Relaxed point defects in Co2AlSi2 (P-3m1)

Each is one defect in a periodic cell, named by the atoms that it adds and removes. Nearby atoms may have rearranged, and its site needn't be the most stable one. Unless it was free, the lattice is the bulk crystal's, which may come from another functional.

One interstitial He atom (Al12Co24HeSi24), relaxed in r2SCAN with the lattice free:
61
Lattice="-3.9046 -6.7628 4.5825 -7.8089 0 -4.5828 3.9046 -6.7627 -4.5826" pbc="T T T"
He -3.919 -6.734 -6.864
Si -5.914 -7.884 -6.163
Si -1.926 -7.886 -6.163
Si -3.918 -4.432 -6.163
Co -3.919 -9.003 -5.307
Co -5.884 -5.6 -5.307
Co -1.955 -5.599 -5.307
Al -5.871 -10.115 -4.573
Al -1.965 -10.118 -4.573
Al -0.015 -6.734 -4.572
Al -5.871 -3.353 -4.573
Al -3.919 -6.734 -4.509
Co -7.824 -11.228 -3.838
Co -3.914 -11.244 -3.83
Co -5.873 -7.861 -3.831
Co -1.966 -7.863 -3.831
Co 1.925 -7.869 -3.838
Co -7.828 -4.483 -3.83
Co -3.918 -4.478 -3.831
Co -0.016 -4.474 -3.83
Co -5.859 -1.105 -3.838
Si -5.829 -12.347 -2.982
Si -7.823 -8.984 -2.982
Si -3.918 -8.995 -2.978
Si -0.018 -8.99 -2.982
Si -5.878 -5.605 -2.978
Si -1.962 -5.603 -2.978
Si 1.897 -5.582 -2.982
Si -7.825 -2.274 -2.982
Si -3.916 -2.228 -2.982
Si -3.916 -11.241 -1.581
Si -0.016 -11.236 -1.585
Si -9.77 -7.863 -1.585
Si -5.869 -7.86 -1.584
Si -1.969 -7.86 -1.584
Si -7.824 -4.484 -1.581
Si -3.919 -4.482 -1.584
Si -0.018 -4.478 -1.581
Si -1.972 -1.103 -1.585
Co -1.968 -12.368 -0.731
Co -7.819 -8.985 -0.732
Co -3.919 -8.986 -0.731
Co -0.02 -8.986 -0.732
Co -9.774 -5.607 -0.731
Co -5.87 -5.608 -0.731
Co -1.969 -5.607 -0.731
Co -3.918 -2.231 -0.732
Co -0.016 -2.227 -0.731
Al -5.87 -10.112 0.01
Al -1.969 -10.113 0.01
Al -7.82 -6.734 0.01
Al -3.919 -6.734 0.01
Al -0.018 -6.734 0.01
Al -1.969 -3.356 0.011
Co -5.87 -7.861 0.751
Co -1.968 -7.86 0.752
Co -3.92 -4.482 0.752
Si -3.919 -8.986 1.604
Si -5.869 -5.608 1.604
Si -1.969 -5.608 1.604
Al -3.919 -6.734 4.529

One interstitial H atom (Al14Co28HSi28), relaxed in r2SCAN with the lattice free:
71
Lattice="-0.0203 0.0121 -9.1766 -9.7305 3.3656 -0.0265 -1.9359 10.1262 -0.0181" pbc="T T T"
Al -0.04 0.02 -9.17
Al -7.816 6.769 -9.198
Co -3.921 2.257 -8.455
Co -5.87 5.637 -8.451
Co -1.961 5.646 -8.455
Co -7.8 9.025 -8.469
Co -3.919 9.002 -8.459
Co -9.754 12.393 -8.47
Co -9.819 5.67 -8.42
Si -2.045 1.05 -7.584
H -1.178 2.932 -7.636
Si -7.784 4.495 -7.588
Si -3.906 4.507 -7.603
Si -5.857 7.879 -7.604
Si -1.96 7.887 -7.597
Si -9.711 7.99 -7.611
Si -7.797 11.268 -7.617
Si -3.903 2.257 -6.202
Si -9.684 5.592 -6.162
Si -5.838 5.628 -6.202
Si -1.956 5.63 -6.201
Si -7.769 9.012 -6.213
Si -3.892 8.984 -6.203
Si -9.732 12.368 -6.22
Co -3.893 4.5 -5.352
Co -9.723 7.867 -5.372
Co -5.838 7.875 -5.355
Co -7.78 11.251 -5.367
Co -1.943 1.122 -5.346
Co -7.784 4.493 -5.341
Co -1.946 7.877 -5.348
Al -5.84 3.372 -4.601
Al -1.945 3.376 -4.602
Al -3.895 6.749 -4.601
Al -7.783 6.75 -4.605
Al -9.729 10.122 -4.626
Al -5.833 10.128 -4.615
Al -11.674 13.491 -4.624
Co -3.894 2.251 -3.864
Co -9.733 5.62 -3.858
Co -5.845 5.622 -3.862
Co -1.946 5.629 -3.863
Co -7.783 9.002 -3.878
Co -3.893 9 -3.868
Co -9.728 12.376 -3.879
Si -1.953 1.126 -3
Si -7.789 4.497 -2.998
Si -3.895 4.501 -3.012
Si -9.732 7.874 -3.027
Si -5.839 7.877 -3.015
Si -1.946 7.883 -3.009
Si -7.787 11.248 -3.029
Si -3.915 2.246 -1.62
Si -9.732 5.619 -1.619
Si -5.85 5.631 -1.614
Si -1.952 5.647 -1.618
Si -7.784 8.996 -1.633
Si -3.889 8.999 -1.622
Si -9.734 12.379 -1.632
Co -1.956 1.122 -0.751
Co -3.913 4.507 -0.765
Co -9.73 7.88 -0.778
Co -5.839 7.873 -0.767
Co -1.948 7.882 -0.76
Co -7.784 11.255 -0.782
Co -7.82 4.515 -0.735
Al -1.976 3.394 -0.13
Al -9.729 10.136 -0.054
Al -5.841 10.123 -0.052
Al -5.851 3.376 -0.021
Al -3.895 6.746 -0.019

One interstitial C atom (Al14CCo28Si28), relaxed in r2SCAN with the lattice free:
71
Lattice="0.0598 -0.0358 -9.1675 -7.8201 -6.7344 0.0248 -2.0005 10.154 0.053" pbc="T T T"
Al -1.914 3.334 -9.135
Co -5.816 -1.189 -8.392
Co -1.888 -1.167 -8.416
Co -7.736 2.197 -8.408
Co -3.874 2.198 -8.403
Co -5.789 5.566 -8.405
Co -1.915 5.603 -8.396
Co -7.778 -4.535 -8.349
Si -3.857 -2.295 -7.574
Si -5.809 1.068 -7.552
Si -7.417 4.259 -7.597
Si -7.815 -2.163 -7.517
Si -2.025 1.049 -7.544
Si -3.853 4.455 -7.545
Si -1.942 7.85 -7.545
C -6.809 -5.092 -6.858
Si -1.941 -1.154 -6.167
Si -8.201 -4.288 -6.066
Si -5.857 -1.145 -6.143
Si -7.804 2.134 -6.146
Si -3.945 2.249 -6.143
Si -1.989 5.637 -6.136
Si -5.773 5.656 -6.143
Co -3.91 -2.282 -5.325
Co -7.882 -2.226 -5.255
Co -5.883 1.102 -5.292
Co -2.009 1.139 -5.283
Co -7.841 4.505 -5.314
Co -3.924 4.507 -5.284
Co -1.982 7.894 -5.296
Al -5.897 -3.387 -4.569
Al -0.013 0.003 -4.597
Al -5.884 3.371 -4.553
Al -7.842 0.013 -4.502
Al -3.928 -0.028 -4.549
Al -3.935 6.762 -4.515
Al -2.017 3.395 -4.404
Co -7.852 -4.491 -3.771
Co -5.881 -1.142 -3.815
Co -1.958 -1.143 -3.84
Co -3.943 2.231 -3.806
Co -7.854 2.282 -3.826
Co -5.916 5.629 -3.822
Co -1.977 5.648 -3.797
Si -3.914 -2.267 -2.986
Si -5.881 1.123 -2.962
Si -7.872 4.523 -2.968
Si -3.964 4.509 -2.951
Si -1.99 7.887 -2.956
Si -7.824 -2.239 -2.919
Si -1.965 1.09 -2.95
Si -5.868 -1.146 -1.564
Si -1.943 -1.146 -1.587
Si -7.854 2.245 -1.577
Si -3.894 2.231 -1.569
Si -1.977 5.617 -1.559
Si -5.893 5.651 -1.571
Si -7.806 -4.516 -1.528
Co -7.824 -2.276 -0.67
Co -3.9 -2.27 -0.734
Co -5.881 1.093 -0.724
Co -1.942 1.112 -0.698
Co -7.826 4.497 -0.724
Co -3.915 4.51 -0.714
Co -1.977 7.883 -0.705
Al -5.841 3.346 -0.117
Al -5.844 -3.416 0.024
Al -7.836 -0.007 0.007
Al -3.923 -0.021 -0.006
Al -3.93 6.769 0.029
Al -9.781 3.393 0.074

One interstitial O atom (Al14Co28OSi28), relaxed in r2SCAN with the lattice free:
71
Lattice="0.006 -0.004 -9.1838 -7.8116 -6.7396 0.0022 -1.9843 10.1456 0.0057" pbc="T T T"
Al -3.915 6.775 -9.176
Co -7.867 -4.453 -8.501
Co -5.859 -1.129 -8.435
Co -1.939 -1.115 -8.434
Co -3.909 2.249 -8.443
Co -7.797 2.278 -8.436
Co -5.865 5.621 -8.434
Co -1.956 5.65 -8.437
Si -7.843 -2.156 -7.593
Si -3.902 -2.246 -7.587
Si -5.847 1.122 -7.586
Si -2.03 1.115 -7.597
Si -7.483 4.326 -7.61
Si -3.893 4.505 -7.583
Si -1.972 7.902 -7.583
O -6.828 -5.058 -6.885
Si -8.153 -4.288 -6.154
Si -5.852 -1.125 -6.184
Si -1.937 -1.122 -6.185
Si -7.792 2.193 -6.171
Si -3.931 2.272 -6.183
Si -5.794 5.662 -6.17
Si -1.977 5.656 -6.18
Co -3.901 -2.254 -5.338
Co -7.839 -2.241 -5.328
Co -5.868 1.127 -5.329
Co -1.959 1.157 -5.332
Co -7.768 4.49 -5.263
Co -3.915 4.528 -5.324
Co -1.965 7.906 -5.332
Al -7.823 0.019 -4.569
Al -3.909 0.003 -4.59
Al -5.853 3.381 -4.573
Al -3.919 6.78 -4.569
Al -5.859 -3.359 -4.543
Al -0.001 0.004 -4.544
Al -1.997 3.41 -4.456
Co -1.955 -1.119 -3.85
Co -7.817 -4.481 -3.841
Co -5.864 -1.112 -3.849
Co -7.825 2.27 -3.836
Co -3.92 2.251 -3.843
Co -5.873 5.651 -3.835
Co -1.964 5.659 -3.842
Si -7.811 -2.217 -2.985
Si -3.9 -2.238 -2.992
Si -5.867 1.135 -2.989
Si -1.96 1.116 -2.99
Si -7.833 4.528 -2.983
Si -3.936 4.531 -2.982
Si -1.972 7.895 -2.986
Si -7.808 -4.486 -1.598
Si -5.859 -1.114 -1.597
Si -1.946 -1.126 -1.596
Si -7.83 2.259 -1.595
Si -3.894 2.25 -1.6
Si -1.963 5.646 -1.593
Si -5.871 5.665 -1.592
Co -7.817 -2.229 -0.744
Co -3.891 -2.245 -0.738
Co -5.866 1.122 -0.741
Co -1.957 1.13 -0.748
Co -7.825 4.522 -0.739
Co -3.911 4.53 -0.74
Co -1.966 7.893 -0.734
Al -5.833 3.371 -0.126
Al -5.845 -3.368 -0.043
Al -7.818 0.023 -0.011
Al -3.911 0.001 -0.014
Al -9.782 3.401 -0.038
Al -1.977 3.4 -0.009

One interstitial S atom (Al14Co28SSi28, net moment 0.7 μB), relaxed in r2SCAN with the lattice free:
71
Lattice="0.0756 -0.042 -9.1934 -7.8313 -6.7288 0.0335 -2.0265 10.1724 0.0628" pbc="T T T"
Al -5.782 -3.415 -9.151
Al -1.891 3.349 -9.106
Al -9.759 3.393 -9.084
Al -3.872 6.762 -9.126
Co -5.801 -1.165 -8.371
Co -1.876 -1.157 -8.396
Co -7.715 2.235 -8.355
Co -3.888 2.234 -8.368
Co -5.79 5.577 -8.354
Co -1.901 5.63 -8.374
Co -7.752 -4.527 -8.252
Si -7.531 4.354 -7.783
Si -3.84 -2.251 -7.554
Si -5.794 1.018 -7.557
Si -7.79 -2.112 -7.494
Si -2.021 1.031 -7.525
Si -3.777 4.511 -7.548
Si -1.968 7.877 -7.521
Co -5.752 3.326 -6.881
S -6.614 -5.182 -6.218
Si -0.643 2.622 -6.155
Si -5.861 -1.126 -6.105
Si -1.934 -1.132 -6.13
Si -7.814 2.044 -6.108
Si -3.861 2.218 -6.074
Si -1.986 5.685 -6.1
Si -5.684 5.759 -6.106
Co -3.932 -2.288 -5.299
Co -5.886 1.184 -5.282
Co -3.986 4.514 -5.273
Co -1.973 7.966 -5.267
Co -7.914 -2.187 -5.213
Co -2.015 1.155 -5.236
Al -5.921 -3.453 -4.552
Al -7.76 -6.647 -4.549
Al -3.94 -0.007 -4.499
Al -3.93 6.823 -4.47
Al -7.845 0.025 -4.448
Al -6.02 3.474 -4.436
Al -2.078 3.448 -4.295
Co -5.885 -1.135 -3.791
Co -1.939 -1.099 -3.803
Co -7.895 2.267 -3.764
Co -3.998 2.273 -3.754
Co -5.904 5.715 -3.766
Co -2.004 5.699 -3.768
Co -7.963 -4.406 -3.689
Si -7.92 4.578 -2.991
Si -7.844 -2.199 -2.872
Si -3.911 -2.223 -2.948
Si -5.905 1.149 -2.931
Si -1.984 1.117 -2.901
Si -4.004 4.565 -2.913
Si -2.022 7.925 -2.906
Si -7.859 -4.464 -1.466
Si -5.876 -1.122 -1.532
Si -1.94 -1.127 -1.545
Si -7.893 2.282 -1.527
Si -3.9 2.264 -1.523
Si -5.926 5.711 -1.523
Si -1.986 5.655 -1.521
Co -3.902 -2.258 -0.68
Co -5.893 1.115 -0.695
Co -3.918 4.549 -0.68
Co -7.908 4.568 -0.727
Co -7.843 -2.234 -0.612
Co -1.965 1.146 -0.635
Co -1.983 7.926 -0.641
Al -5.869 3.389 -0.185
Al -7.852 0.035 0.046
Al -3.931 0.005 0.025

One interstitial F atom (Al14Co28FSi28, net moment 0.6 μB), relaxed in r2SCAN with the lattice free:
71
Lattice="-0.0001 -0.0395 -9.1642 -7.8424 -6.7665 -0.0294 -1.9613 10.1505 0.0439" pbc="T T T"
Co -2.049 -1.21 -8.463
Co -7.756 2.17 -8.45
Co -7.84 -4.538 -8.39
Co -5.889 -1.189 -8.434
Co -3.963 2.215 -8.436
Co -5.836 5.605 -8.42
Co -1.948 5.57 -8.407
F -7.842 -6.48 -7.591
Si -7.84 -2.273 -7.568
Si -3.926 -2.295 -7.594
Si -5.885 1.078 -7.582
Si -2.179 1.081 -7.56
Si -3.911 4.476 -7.563
Si -1.956 7.781 -7.552
Si -7.622 4.466 -7.546
Si -1.982 -1.168 -6.198
Si -5.874 -1.137 -6.184
Si -7.818 2.216 -6.185
Si -3.961 2.267 -6.171
Si -1.961 5.616 -6.151
Si -5.843 5.652 -6.154
Si -7.842 -4.392 -6.128
Co -3.92 -2.263 -5.337
Co -7.841 -2.231 -5.304
Co -5.878 1.122 -5.324
Co -1.97 1.145 -5.333
Co -7.831 4.528 -5.319
Co -3.918 4.508 -5.312
Co -1.961 7.887 -5.308
Al -7.842 -6.765 -4.649
Al -5.877 -3.386 -4.586
Al -7.842 0.009 -4.573
Al -3.917 -0.005 -4.591
Al -5.885 3.381 -4.571
Al -1.963 3.383 -4.551
Al -3.914 6.762 -4.548
Co -5.882 -1.134 -3.857
Co -1.955 -1.129 -3.861
Co -7.842 -4.524 -3.841
Co -7.848 2.26 -3.848
Co -3.925 2.252 -3.845
Co -5.873 5.633 -3.828
Co -1.957 5.635 -3.819
Si -7.84 -2.259 -2.987
Si -3.926 -2.263 -3.015
Si -5.872 1.116 -3.004
Si -1.962 1.119 -2.988
Si -7.84 4.507 -2.973
Si -3.922 4.506 -2.978
Si -1.96 7.893 -2.963
Si -7.842 -4.518 -1.594
Si -5.882 -1.145 -1.612
Si -1.978 -1.144 -1.615
Si -7.825 2.237 -1.603
Si -3.913 2.252 -1.604
Si -5.881 5.641 -1.587
Si -1.96 5.623 -1.576
Co -3.936 -2.276 -0.781
Co -5.873 1.108 -0.775
Co -7.84 -2.279 -0.744
Co -1.973 1.118 -0.726
Co -7.832 4.507 -0.712
Co -3.911 4.504 -0.735
Co -1.954 7.873 -0.704
Al -1.96 10.102 -0.12
Al -5.876 -3.402 -0.015
Al -7.833 -0.02 -0.02
Al -3.95 -0.014 -0.047
Al -5.868 3.382 -0.05
Al -1.965 3.361 0.012
Al -3.907 6.756 -0.001
